Relaxed structures: Pnma PtSi(101) on Pm-3m HoMg(110)

2 cells of PtSi(101) on 3 of HoMg(110), with [010] along [001]; the film is strained by +4.4% and −2.2% in the plane and −1.3% along its normal. The learned potential PET-MAD placed the film on the substrate, for up to three pairs of terminations. DFT then relaxed up to 6 Å on each side of the interface, with the rest of the substrate held and the rest of the film rigid, and the same atoms of each slab alone.

The interface (15 Ho, 15 Mg, 24 Pt and 24 Si atoms), relaxed in r2SCAN+rVV10:
78
Lattice="3.7637 0 0 0 15.9679 0 0 0 38.4" pbc="T T F"
Mg 1.88 2.651 7.566
Mg 1.88 7.974 7.566
Mg 1.88 13.297 7.566
Ho 3.763 5.312 7.722
Ho 3.763 10.634 7.722
Ho 3.763 15.957 7.722
Ho 3.759 2.66 10.249
Ho 3.759 7.982 10.249
Ho 3.759 13.305 10.249
Mg 1.882 0 10.335
Mg 1.882 5.323 10.335
Mg 1.882 10.645 10.335
Ho 0 0 12.978
Mg 1.882 2.661 12.978
Ho 0 5.323 12.978
Mg 1.882 7.984 12.978
Ho 0 10.645 12.978
Mg 1.882 13.307 12.978
Mg 1.696 10.644 15.507
Ho 0.115 2.637 15.589
Mg 1.979 5.247 15.632
Mg 1.96 0.032 15.719
Ho 3.673 7.931 15.737
Ho 3.623 13.327 15.713
Ho 3.226 10.553 18.142
Mg 2.305 2.637 18.272
Ho 0.461 5.201 18.431
Ho 0.487 0.106 18.591
Mg 1.404 13.105 18.599
Mg 1.3 8.148 18.895
Pt 0.55 2.69 20.321
Pt 2.9 6.73 20.431
Pt 1.17 10.653 20.359
Pt 2.789 14.627 20.394
Si 2.477 4.289 20.513
Si 3.028 12.231 20.62
Si 2.488 1.131 20.794
Si 2.999 9.095 21.059
Si 0.982 7.003 21.908
Si 0.921 14.974 21.879
Si 0.795 3.706 22.561
Si 0.928 11.703 22.632
Pt 1.073 1.318 22.799
Pt 2.647 5.256 22.838
Pt 1.067 9.315 22.854
Pt 2.741 13.264 22.864
Pt 0.831 6.966 24.342
Pt 0.87 14.965 24.326
Pt 2.943 2.961 24.398
Pt 2.919 10.948 24.412
Si 2.8 0.57 24.46
Si 2.791 8.543 24.509
Si 2.871 5.312 25.242
Si 2.871 13.296 25.242
Si 0.992 3.251 25.939
Si 0.992 11.235 25.939
Si 0.987 7.978 26.691
Si 0.987 15.962 26.691
Pt 2.866 1.562 26.83
Pt 0.987 5.579 26.778
Pt 2.866 9.546 26.83
Pt 0.987 13.563 26.778
Pt 0.99 3.245 28.314
Pt 2.871 7.177 28.326
Pt 0.99 11.229 28.314
Pt 2.871 15.161 28.326
Si 2.873 4.742 28.553
Si 2.873 12.726 28.553
Si 2.865 1.466 29.297
Si 2.865 9.45 29.297
Si 0.987 7.315 30.106
Si 0.987 15.299 30.106
Pt 0.982 1.686 30.667
Pt 2.852 5.624 30.698
Pt 0.982 9.67 30.667
Pt 2.852 13.608 30.698
Si 0.973 4.121 30.82
Si 0.973 12.105 30.82

The strained slab of Pnma PtSi(101) alone (24 Pt and 24 Si atoms), relaxed in r2SCAN+rVV10:
48
Lattice="3.7637 0 0 0 15.9679 0 0 0 24" pbc="T T F"
Si 3.193 4.358 6.72
Si 3.203 12.345 6.719
Pt 1.37 2.931 6.852
Pt 1.381 10.918 6.851
Pt 2.962 6.741 6.959
Pt 2.97 14.727 6.96
Si 2.835 1.097 7.559
Si 2.83 9.078 7.56
Si 1.072 7.024 8.27
Si 1.079 15.009 8.271
Si 0.985 3.712 9.016
Si 0.977 11.696 9.015
Pt 0.873 1.333 9.235
Pt 0.868 9.317 9.233
Pt 2.865 5.193 9.288
Pt 2.855 13.177 9.288
Pt 1.033 6.93 10.746
Pt 1.03 14.914 10.747
Pt 2.812 2.906 10.842
Pt 2.812 10.889 10.842
Si 2.891 0.507 10.903
Si 2.893 8.49 10.903
Si 2.841 5.267 11.652
Si 2.841 13.251 11.652
Si 0.961 3.206 12.348
Si 0.961 11.19 12.348
Si 0.956 7.933 13.1
Si 0.956 15.917 13.1
Pt 2.835 1.517 13.24
Pt 0.956 5.534 13.188
Pt 2.835 9.501 13.24
Pt 0.956 13.518 13.188
Pt 0.96 3.2 14.723
Pt 2.84 7.132 14.736
Pt 0.96 11.184 14.723
Pt 2.84 15.116 14.736
Si 2.843 4.697 14.962
Si 2.843 12.681 14.962
Si 2.834 1.421 15.707
Si 2.834 9.405 15.707
Si 0.957 7.27 16.515
Si 0.957 15.254 16.515
Pt 0.951 1.641 17.077
Pt 2.821 5.579 17.108
Pt 0.951 9.625 17.077
Pt 2.821 13.563 17.108
Si 0.942 4.076 17.23
Si 0.942 12.06 17.23
